Relaxed structures from a DFT study of an In dangling bond (backed by two P and one O) near the interface of Al2O3 on In-terminated InP(001)

They can include metastable forms and reference structures, such as a clean host or a free molecule. Learned potentials proposed many of the starting structures, and made any amorphous part.

A reaction's end (Al58H3In56O98P48, net moment 1 μB), relaxed in r2SCAN:
263
Lattice="11.8136 0 0 0 11.8136 0 0.3338 0.4991 31.6408" pbc="T T T"
In 0.512 0.134 0.068
In 8.988 3.049 0.138
O 7.895 10.85 0.102
In 2.762 3.307 0.213
In 11.503 6.297 0.159
In 6.067 0.041 0.418
In 8.928 9.232 0.904
In 2.942 9.085 1
P 4.521 4.756 1.537
P 7.414 1.779 1.693
P 10.289 4.645 1.687
P 1.549 1.717 1.816
P 1.358 7.406 1.837
P 7.317 7.489 1.759
P 10.651 10.782 1.854
P 4.556 10.641 2.034
In 5.9 3.281 3.134
In 8.97 0.311 3.195
In 11.827 3.201 3.179
In 3.069 6.072 3.211
In 8.852 6.095 3.244
In 0.052 9.111 3.308
In 2.98 0.335 3.382
In 5.983 8.992 3.363
P 4.548 1.784 4.737
P 10.374 1.778 4.742
P 1.551 4.622 4.681
P 7.386 4.644 4.732
P 10.367 7.582 4.707
P 7.511 10.574 4.677
P 4.427 7.585 4.776
P 1.558 10.562 4.786
In 6.01 0.231 6.165
In 11.85 0.254 6.188
In 3.013 3.192 6.214
In 8.89 3.209 6.222
In 0.082 6.128 6.16
In 5.951 6.13 6.225
In 8.935 9.091 6.196
In 3.013 9.102 6.267
P 1.536 1.708 7.677
P 7.447 1.701 7.694
P 4.479 4.66 7.701
P 10.406 4.677 7.668
P 1.522 7.604 7.689
P 7.439 7.63 7.673
P 4.523 10.592 7.68
P 10.398 10.572 7.676
In 8.934 6.159 9.141
In 3.02 0.238 9.154
In 8.931 0.229 9.165
In 5.968 3.186 9.162
In 11.871 3.188 9.152
In 3.008 6.139 9.164
In 5.973 9.102 9.167
In 11.861 9.091 9.155
P 4.49 1.719 10.637
P 10.412 1.702 10.642
P 1.517 4.683 10.635
P 7.459 4.679 10.617
P 4.506 7.595 10.633
P 10.406 7.609 10.646
P 1.52 10.578 10.622
P 7.455 10.568 10.644
In 11.871 0.221 12.148
In 6 0.268 12.105
In 3.005 3.211 12.087
In 8.946 3.214 12.09
In 6.002 6.14 12.133
In 2.978 9.058 12.054
In 8.921 9.077 12.113
In 11.869 6.135 12.152
P 4.479 10.537 13.461
P 1.515 1.777 13.576
P 7.478 1.771 13.573
P 4.505 4.649 13.582
P 10.408 4.641 13.636
P 1.527 7.637 13.618
P 7.509 7.579 13.634
P 10.364 10.547 13.611
In 3.047 0.243 14.889
In 3.017 6.117 15.033
In 6.003 9.162 14.955
In 8.93 0.291 15.068
In 5.975 3.187 15.093
In 11.777 9.025 15.118
In 11.85 3.176 15.17
In 8.966 6.08 15.176
P 4.646 1.462 16.438
P 4.611 7.586 16.43
P 1.43 10.737 16.355
P 7.291 10.753 16.456
P 1.584 4.686 16.573
P 10.438 1.624 16.662
P 7.469 4.586 16.673
P 10.508 7.447 16.744
In 2.978 9.121 17.448
In 8.821 9.108 17.547
In 3.039 2.908 17.643
In 6.311 6.433 17.952
In 0.345 0.392 18.187
In 8.857 2.926 18.26
In 6.004 0.307 18.447
In 0.522 6.144 18.444
O 1.49 7.951 18.351
O 7.273 8.113 18.589
O 1.49 2.019 18.775
O 7.735 1.31 19.15
O 4.412 3.301 19.148
O 2.631 10.153 19.303
O 8.592 10.225 19.364
O 3.294 5.96 19.666
Al 1.279 8.988 19.741
O 4.271 0.664 19.754
O 5.583 10.224 19.802
O 0.626 4.58 19.902
H 8.826 5.597 19.868
Al 7.101 9.287 19.913
Al 4.538 4.811 19.987
O 6.004 5.827 19.954
O 11.382 9.333 19.98
O 11.508 11.778 20.11
Al 1.073 2.904 20.229
H 9.233 6.126 20.2
Al 10.064 10.651 20.325
Al 3.931 10.83 20.322
O 11.714 6.949 20.636
Al 4.333 2.215 20.735
Al 7.906 1.385 20.952
O 11.353 2.459 20.992
O 6.203 2.16 21.118
Al 3.024 6.789 21.143
O 2.233 8.322 21.093
O 2.545 2.922 21.217
O 9.481 0.437 21.34
Al 0.389 5.483 21.395
O 7.111 8.225 21.38
Al 6.145 6.707 21.529
Al 10.93 8.335 21.499
O 4.702 4.002 21.576
O 9.533 9.543 21.615
O 8.487 3.054 21.655
Al 11.324 0.791 21.805
O 3.144 10.633 21.99
Al 10.207 3.244 22.131
Al 6.632 3.664 22.108
O 2.053 5.627 22.134
O 4.482 6.887 22.132
O 7.246 11.932 22.14
O 4.22 1.165 22.341
O 10.865 4.876 22.396
O 1.195 0.892 22.545
O 6.861 5.428 22.541
Al 3.011 4.054 22.586
O 9.817 7.375 22.623
Al 2.12 9.241 22.624
Al 8.424 8.56 22.676
O 0.301 9.055 22.674
Al 5.896 1.055 22.807
Al 8.899 11.504 23.013
Al 2.807 12.115 22.997
O 10.795 11.46 23.224
O 10.92 2.281 23.439
O 6.443 2.666 23.561
Al 10.184 6.01 23.647
O 1.556 3.705 23.761
O 2.836 8.085 23.786
O 4.095 4.722 23.869
O 8.49 9.971 23.861
Al 0.983 2.02 23.957
Al 3.765 6.541 23.974
O 7.561 7.691 24.017
Al 11.727 10.215 23.982
O 8.752 1.11 24.149
Al 7.154 6.006 24.242
O 1.744 10.323 24.238
O 8.865 5.177 24.437
O 2.735 1.209 24.544
O 6.076 0.425 24.581
O 11.662 6.343 24.59
Al 7.25 1.732 24.8
O 5.268 6.832 24.848
Al 1.123 5.084 24.867
Al 10.223 1.622 25.094
Al 8.125 8.941 25.289
Al 2.356 8.96 25.253
O 12.01 1.41 25.411
Al 4.98 4.516 25.382
O 6.717 4.745 25.413
O 2.559 5.935 25.382
O 10.947 9.549 25.41
O 6.315 9.555 25.576
O 9.398 7.574 25.752
Al 8.449 4.119 25.894
Al 11.317 7.75 25.872
O 10.147 3.306 25.973
Al 5.367 8.152 26.045
Al 6.034 11.229 26.048
Al 3.645 1.366 26.06
O 4.567 2.931 26.126
O 7.756 2.49 26.249
O 0.993 4.259 26.449
O 1.199 8.299 26.382
O 3.689 8.73 26.363
O 9.679 0.453 26.481
O 4.519 11.784 26.74
O 8.545 9.711 26.895
Al 10.223 10.507 26.882
Al 0.713 0.956 26.994
O 4.46 5.298 27
Al 2.579 5.064 27.14
Al 11.363 3.573 27.238
O 11.056 6.516 27.194
Al 9.291 6.631 27.236
O 6.527 7.44 27.236
O 12.026 11.154 27.233
O 2.352 1.418 27.308
O 8.606 5.036 27.435
O 6.894 12.071 27.398
Al 8.38 1.276 27.588
Al 2.561 8.063 27.748
Al 4.781 3.618 27.89
O 11.502 1.977 28.041
O 1.892 6.402 28.106
Al 5.523 6.307 28.256
Al 7.624 8.848 28.252
O 3.04 3.77 28.367
O 10.777 9.413 28.415
O 4.122 7.519 28.539
Al 5.354 12.133 28.528
O 4.858 2.046 28.617
O 6.126 4.607 28.639
Al 12.051 6.116 28.555
O 6.051 9.674 28.613
O 8.811 7.463 28.658
O 8.535 2.664 28.76
O 11.638 4.413 28.819
Al 0.381 10.348 28.768
Al 3.039 1.898 28.937
Al 7.856 4.244 28.906
O 1.971 9.502 28.853
O 9.193 12.11 29.027
O 3.657 11.924 29.335
Al 10.641 1.206 29.418
Al 5.144 8.538 29.562
Al 9.984 8.389 29.675
O 11.444 7.099 29.802
O 8.444 9.531 29.763
O 6.103 7.082 29.917
O 11.778 11.695 29.895
Al 2.994 10.482 29.97
Al 8.027 11.201 29.991
O 6.425 12.011 30.011
O 1.722 2.14 30.145
Al 0.553 3.483 30.171
O 8.112 4.832 30.606
O 10.899 2.47 30.724
O 4.148 9.354 30.711
H 4.283 2.993 30.862
O 1.273 4.734 31.184
O 10.367 8.446 31.425
O 2.097 10.824 31.435
In 6.791 6.215 31.637

A reaction's end (Al58H3In56O98P48, net moment 1 μB), relaxed in r2SCAN:
263
Lattice="11.8136 0 0 0 11.8136 0 0.3338 0.4991 31.6408" pbc="T T T"
In 0.514 0.137 0.065
In 8.989 3.053 0.131
O 7.895 10.853 0.101
In 2.763 3.311 0.208
In 11.505 6.3 0.154
In 6.068 0.046 0.415
In 8.932 9.237 0.901
In 2.946 9.089 0.998
P 4.523 4.764 1.529
P 7.416 1.785 1.687
P 10.291 4.65 1.682
P 1.552 1.723 1.813
P 1.36 7.411 1.831
P 7.32 7.494 1.754
P 10.652 10.791 1.847
P 4.558 10.647 2.032
In 5.902 3.29 3.124
In 8.974 0.321 3.187
In 11.831 3.21 3.174
In 3.074 6.08 3.203
In 8.857 6.102 3.239
In 0.058 9.122 3.297
In 2.984 0.343 3.377
In 5.988 9 3.358
P 4.554 1.794 4.729
P 10.377 1.788 4.735
P 1.557 4.632 4.674
P 7.388 4.652 4.723
P 10.373 7.596 4.696
P 7.517 10.583 4.67
P 4.43 7.593 4.768
P 1.56 10.571 4.78
In 0.094 6.148 6.146
In 6.018 0.243 6.155
In 11.853 0.266 6.181
In 3.021 3.203 6.205
In 8.892 3.219 6.213
In 5.956 6.139 6.216
In 8.944 9.103 6.188
In 3.016 9.112 6.258
P 10.407 4.703 7.643
P 1.54 1.722 7.665
P 7.45 1.713 7.688
P 4.485 4.67 7.696
P 1.534 7.615 7.687
P 7.447 7.639 7.659
P 4.529 10.602 7.664
P 10.404 10.584 7.671
In 3.03 0.25 9.134
In 11.874 3.222 9.119
In 8.943 6.176 9.13
In 5.977 9.109 9.146
In 8.934 0.239 9.158
In 5.976 3.2 9.159
In 3.023 6.151 9.165
In 11.872 9.106 9.15
P 4.489 1.731 10.626
P 10.414 1.746 10.603
P 1.51 4.703 10.623
P 7.475 4.695 10.611
P 4.537 7.598 10.633
P 10.409 7.626 10.641
P 1.544 10.589 10.609
P 7.453 10.569 10.627
In 2.995 9.057 12.045
In 5.999 0.268 12.083
In 11.896 0.279 12.083
In 3.001 3.231 12.065
In 8.954 3.228 12.086
In 6.044 6.158 12.145
In 8.926 9.094 12.108
In 11.874 6.163 12.151
P 7.465 1.778 13.549
P 4.5 10.53 13.459
P 10.355 10.649 13.516
P 1.527 1.793 13.566
P 4.503 4.666 13.55
P 10.422 4.652 13.642
P 1.523 7.665 13.616
P 7.564 7.578 13.678
In 3.041 12.042 14.869
In 8.94 0.319 15.037
In 5.903 3.14 15.045
In 3.029 6.138 15.006
In 11.713 9.111 15.049
In 6.034 9.172 14.968
In 11.86 3.181 15.173
In 8.934 5.976 15.227
P 1.392 10.779 16.337
P 4.666 1.391 16.431
P 4.59 7.62 16.419
P 1.661 4.647 16.548
P 7.376 10.732 16.465
P 7.331 4.514 16.644
P 10.402 1.66 16.659
P 10.17 6.91 17.335
In 2.936 9.158 17.415
In 3.066 2.836 17.642
In 8.859 9.052 17.587
In 6.271 6.433 17.936
In 0.31 0.414 18.185
In 8.788 2.958 18.162
H 9.314 6.229 18.254
O 1.465 7.964 18.316
In 6.038 0.297 18.462
In 0.735 6.058 18.484
O 7.208 8.13 18.573
O 1.487 2.014 18.783
O 7.751 1.358 19.149
O 4.402 3.305 19.15
H 9.523 4.006 19.321
O 2.609 10.16 19.29
O 8.575 10.216 19.375
O 4.27 0.675 19.739
O 3.228 5.949 19.671
Al 1.259 8.975 19.731
O 5.577 10.248 19.798
O 5.96 5.843 19.942
Al 7.078 9.286 19.912
O 0.655 4.555 19.953
Al 4.504 4.814 19.989
O 11.36 9.317 19.969
O 11.502 11.764 20.108
Al 1.08 2.876 20.254
Al 10.055 10.641 20.329
Al 3.91 10.842 20.306
Al 4.337 2.215 20.739
O 11.774 6.955 20.681
Al 7.912 1.397 20.959
O 11.356 2.44 21.006
O 6.201 2.163 21.117
O 2.245 8.336 21.079
O 2.553 2.9 21.235
Al 3.003 6.791 21.161
O 9.477 0.432 21.339
Al 0.39 5.475 21.428
O 7.102 8.221 21.374
Al 6.133 6.703 21.524
Al 10.931 8.322 21.502
O 4.693 4.006 21.575
O 9.533 9.538 21.622
O 8.476 3.039 21.702
Al 11.319 0.778 21.807
O 3.136 10.639 21.979
Al 10.202 3.235 22.134
Al 6.639 3.658 22.118
O 4.472 6.878 22.126
O 7.244 11.932 22.135
O 2.06 5.622 22.167
O 4.223 1.155 22.338
O 10.854 4.866 22.404
O 1.189 0.882 22.549
O 6.857 5.427 22.534
Al 3.014 4.043 22.597
O 9.809 7.367 22.62
Al 2.118 9.246 22.616
Al 8.419 8.555 22.673
O 0.301 9.063 22.668
Al 5.894 1.047 22.811
Al 8.893 11.501 23.014
Al 2.805 12.115 22.996
O 10.788 11.457 23.227
O 10.915 2.279 23.448
O 6.426 2.661 23.57
Al 10.174 6.006 23.648
O 1.551 3.697 23.764
O 2.832 8.082 23.777
O 4.096 4.712 23.876
O 8.482 9.968 23.86
Al 0.974 2.014 23.958
Al 3.755 6.531 23.975
O 7.557 7.689 24.014
Al 11.727 10.215 23.98
O 8.745 1.103 24.153
Al 7.143 6.005 24.24
O 1.746 10.322 24.236
O 8.856 5.177 24.44
O 2.734 1.207 24.543
O 6.074 0.417 24.582
O 11.656 6.34 24.587
Al 7.245 1.728 24.804
O 5.264 6.832 24.839
Al 1.117 5.08 24.865
Al 10.218 1.619 25.096
Al 2.353 8.955 25.246
Al 8.121 8.939 25.286
O 12.006 1.404 25.414
Al 4.979 4.502 25.384
O 6.712 4.742 25.413
O 2.553 5.933 25.38
O 10.945 9.547 25.407
O 6.312 9.551 25.574
O 9.394 7.574 25.749
Al 8.444 4.118 25.894
Al 11.313 7.748 25.868
O 10.142 3.304 25.975
Al 5.363 8.148 26.038
Al 3.642 1.359 26.06
O 4.566 2.922 26.131
Al 6.032 11.223 26.051
O 7.751 2.488 26.251
O 0.989 4.257 26.448
O 1.196 8.296 26.377
O 3.685 8.724 26.358
O 9.676 0.451 26.484
O 4.517 11.778 26.742
O 8.541 9.71 26.892
Al 10.219 10.505 26.879
Al 0.71 0.953 26.995
O 4.456 5.293 26.997
Al 2.575 5.061 27.138
Al 11.36 3.57 27.238
O 11.052 6.515 27.191
Al 9.286 6.63 27.233
O 6.522 7.437 27.231
O 12.024 11.151 27.232
O 2.349 1.414 27.308
O 8.6 5.036 27.434
O 6.892 12.069 27.399
Al 8.377 1.276 27.59
Al 2.557 8.06 27.743
Al 4.777 3.615 27.892
O 11.501 1.975 28.043
O 1.888 6.4 28.103
Al 7.62 8.847 28.249
Al 5.519 6.305 28.252
O 3.036 3.768 28.367
O 10.772 9.412 28.412
O 4.118 7.517 28.536
Al 5.351 12.13 28.528
O 4.856 2.043 28.621
O 6.121 4.607 28.64
Al 12.047 6.114 28.552
O 6.046 9.674 28.607
O 8.807 7.463 28.655
O 8.529 2.665 28.762
O 11.634 4.412 28.817
Al 0.377 10.345 28.766
Al 3.037 1.893 28.937
Al 7.851 4.245 28.904
O 1.967 9.498 28.851
O 9.19 12.112 29.029
O 3.654 11.921 29.334
Al 10.64 1.204 29.419
Al 5.14 8.537 29.557
Al 9.98 8.389 29.672
O 11.439 7.097 29.799
O 8.439 9.53 29.761
O 6.101 7.083 29.911
O 11.778 11.693 29.893
Al 2.99 10.479 29.968
Al 8.025 11.201 29.991
O 6.422 12.007 30.01
O 1.72 2.139 30.145
Al 0.552 3.484 30.169
O 8.111 4.837 30.603
O 10.899 2.47 30.723
O 4.146 9.353 30.707
H 4.285 2.993 30.861
O 1.273 4.736 31.18
O 10.368 8.45 31.42
O 2.097 10.824 31.434
In 6.793 6.221 31.632

A reaction's end (Al58H3In56O98P48, net moment 1 μB), relaxed in HSE06:
263
Lattice="11.8136 0 0 0 11.8136 0 0.3338 0.4991 31.6408" pbc="T T T"
In 6.429 5.715 0.012
In 0.512 0.132 0.073
O 7.873 10.821 0.103
In 8.978 3.065 0.152
In 2.744 3.322 0.236
In 11.484 6.317 0.173
In 6.074 0.028 0.435
In 8.92 9.227 0.91
In 2.934 9.093 0.985
P 4.517 4.747 1.567
P 7.418 1.771 1.705
P 10.289 4.652 1.699
P 1.541 1.713 1.823
P 1.357 7.42 1.845
P 7.317 7.48 1.775
P 10.64 10.775 1.865
P 4.549 10.633 2.041
In 5.903 3.269 3.15
In 8.97 0.307 3.211
In 11.823 3.2 3.187
In 3.061 6.078 3.221
In 8.85 6.092 3.26
In 0.047 9.113 3.321
In 2.978 0.332 3.386
In 5.978 8.989 3.369
P 4.54 1.78 4.746
P 10.373 1.778 4.75
P 1.544 4.626 4.687
P 7.384 4.641 4.743
P 10.363 7.584 4.719
P 7.502 10.572 4.686
P 4.424 7.585 4.783
P 1.554 10.565 4.794
In 6.002 0.229 6.173
In 11.848 0.256 6.197
In 3.007 3.195 6.216
In 8.888 3.206 6.229
In 0.076 6.128 6.168
In 5.947 6.129 6.23
In 8.929 9.092 6.202
In 3.008 9.102 6.27
P 1.531 1.712 7.682
P 7.441 1.702 7.697
P 4.473 4.661 7.704
P 10.4 4.677 7.673
P 1.518 7.606 7.692
P 7.434 7.629 7.678
P 4.515 10.591 7.685
P 10.392 10.575 7.679
In 8.928 6.158 9.144
In 3.014 0.24 9.155
In 8.925 0.23 9.167
In 5.963 3.188 9.162
In 11.867 3.191 9.155
In 3.004 6.141 9.166
In 5.968 9.102 9.168
In 11.857 9.094 9.155
P 4.484 1.721 10.635
P 10.406 1.705 10.641
P 1.514 4.684 10.636
P 7.453 4.68 10.618
P 4.5 7.599 10.635
P 10.4 7.613 10.644
P 1.516 10.58 10.622
P 7.448 10.57 10.643
In 11.867 0.227 12.143
In 5.992 0.269 12.101
In 2.999 3.21 12.085
In 8.938 3.214 12.089
In 5.995 6.143 12.13
In 11.865 6.143 12.146
In 2.974 9.064 12.055
In 8.915 9.079 12.108
P 4.471 10.545 13.464
P 1.513 1.776 13.576
P 7.468 1.77 13.57
P 10.402 4.649 13.625
P 4.498 4.651 13.576
P 1.522 7.64 13.616
P 7.499 7.585 13.628
P 10.359 10.55 13.6
In 3.041 0.246 14.899
In 3.015 6.118 15.026
In 5.993 9.166 14.95
In 8.92 0.284 15.055
In 5.966 3.189 15.085
In 11.773 9.038 15.108
In 11.847 3.189 15.153
In 8.964 6.089 15.163
P 4.643 1.47 16.442
P 4.601 7.591 16.424
P 1.42 10.744 16.364
P 7.285 10.752 16.452
P 10.425 1.64 16.633
P 1.583 4.685 16.567
P 7.457 4.601 16.654
P 10.505 7.456 16.725
In 2.958 9.114 17.442
In 8.807 9.099 17.534
In 3.036 2.912 17.651
In 6.298 6.435 17.951
In 0.317 0.428 18.167
In 8.828 2.92 18.232
In 6.005 0.304 18.448
In 0.526 6.141 18.44
O 1.484 7.946 18.358
O 7.266 8.109 18.581
O 1.482 2.03 18.773
O 7.722 1.312 19.152
O 4.398 3.302 19.159
O 2.664 10.124 19.304
O 8.611 10.201 19.353
O 3.292 5.956 19.682
O 4.284 0.66 19.758
H 8.908 5.513 19.799
Al 1.296 8.982 19.751
O 5.606 10.234 19.805
O 0.619 4.581 19.9
O 5.993 5.826 19.948
Al 7.112 9.28 19.91
Al 4.531 4.807 20.002
O 11.411 9.342 20.009
H 9.25 6.102 20.104
O 11.489 11.788 20.078
Al 1.076 2.908 20.234
Al 10.072 10.639 20.325
Al 3.946 10.826 20.325
O 11.712 6.945 20.634
Al 4.338 2.213 20.742
Al 7.91 1.387 20.955
O 11.361 2.456 21.001
O 6.207 2.164 21.123
O 2.239 8.317 21.104
O 2.546 2.923 21.224
Al 3.023 6.782 21.157
O 9.482 0.428 21.338
Al 0.383 5.482 21.394
O 7.114 8.213 21.374
Al 6.144 6.698 21.525
Al 10.941 8.331 21.507
O 4.702 3.996 21.586
O 9.534 9.524 21.604
O 8.496 3.049 21.655
Al 11.327 0.782 21.792
O 3.143 10.636 21.988
Al 10.212 3.238 22.138
Al 6.639 3.658 22.114
O 2.045 5.622 22.138
O 4.485 6.88 22.134
O 7.256 11.943 22.149
O 4.23 1.16 22.344
O 10.865 4.872 22.4
O 1.195 0.892 22.545
O 6.866 5.423 22.538
Al 3.009 4.056 22.593
O 9.822 7.37 22.628
Al 2.124 9.243 22.628
Al 8.428 8.55 22.672
O 0.308 9.04 22.688
Al 5.905 1.058 22.814
Al 8.909 11.503 23.011
Al 2.809 12.121 22.995
O 10.806 11.446 23.202
O 10.921 2.285 23.45
O 6.46 2.66 23.563
Al 10.187 6.009 23.653
O 1.558 3.703 23.769
O 2.846 8.085 23.784
O 4.093 4.729 23.872
O 8.496 9.964 23.85
Al 0.976 2.019 23.956
Al 3.769 6.543 23.976
O 7.56 7.691 24.017
Al 11.732 10.21 23.98
O 8.771 1.097 24.158
Al 7.165 6.002 24.239
O 1.748 10.315 24.234
O 8.866 5.181 24.444
O 2.735 1.208 24.544
O 6.091 0.427 24.589
O 11.66 6.34 24.599
Al 7.27 1.725 24.796
Al 1.127 5.086 24.868
O 5.265 6.832 24.86
Al 10.223 1.638 25.113
Al 2.357 8.954 25.247
Al 8.129 8.947 25.285
O 12.008 1.42 25.416
Al 4.975 4.545 25.391
O 6.716 4.75 25.412
O 2.561 5.936 25.383
O 10.954 9.557 25.414
O 6.318 9.564 25.588
O 9.4 7.581 25.753
Al 8.448 4.128 25.905
Al 11.317 7.755 25.875
O 10.149 3.321 25.986
Al 3.642 1.387 26.063
O 4.554 2.957 26.132
Al 5.368 8.158 26.052
Al 6.037 11.241 26.063
O 7.769 2.492 26.238
O 1.202 8.304 26.378
O 3.688 8.739 26.359
O 9.682 0.466 26.5
O 0.99 4.277 26.453
O 4.529 11.815 26.747
O 8.552 9.719 26.887
Al 10.228 10.517 26.884
Al 0.707 0.974 27
O 4.454 5.317 27.011
Al 2.573 5.08 27.142
Al 11.366 3.59 27.247
O 11.053 6.536 27.206
Al 9.289 6.644 27.239
O 6.522 7.452 27.248
O 12.021 11.173 27.242
O 2.347 1.43 27.308
O 8.598 5.052 27.442
O 6.895 12.086 27.414
Al 8.381 1.293 27.598
Al 2.561 8.08 27.745
Al 4.767 3.64 27.892
O 11.501 1.995 28.049
O 1.891 6.421 28.108
Al 7.631 8.863 28.248
Al 5.516 6.323 28.265
O 3.029 3.787 28.364
O 10.783 9.429 28.419
O 4.12 7.542 28.536
Al 5.353 12.171 28.538
O 4.847 2.074 28.629
O 6.115 4.625 28.641
Al 12.052 6.133 28.563
O 6.067 9.679 28.631
O 8.812 7.478 28.659
O 8.516 2.686 28.753
O 11.646 4.429 28.824
O 1.97 9.525 28.848
Al 0.379 10.368 28.773
Al 3.029 1.919 28.937
Al 7.841 4.26 28.913
O 9.184 12.142 29.05
O 3.659 11.943 29.333
Al 10.641 1.224 29.426
Al 5.145 8.549 29.563
Al 9.984 8.406 29.673
O 8.456 9.55 29.747
O 11.45 7.11 29.817
O 6.076 7.082 29.938
O 11.772 11.711 29.905
Al 2.999 10.5 29.96
Al 8.014 11.21 29.987
O 6.418 12.033 30.026
O 1.708 2.144 30.143
Al 0.548 3.492 30.18
O 8.085 4.829 30.627
O 10.88 2.495 30.725
O 4.142 9.367 30.705
H 4.25 3.045 30.85
O 1.265 4.73 31.205
O 10.351 8.45 31.424
O 2.102 10.837 31.426
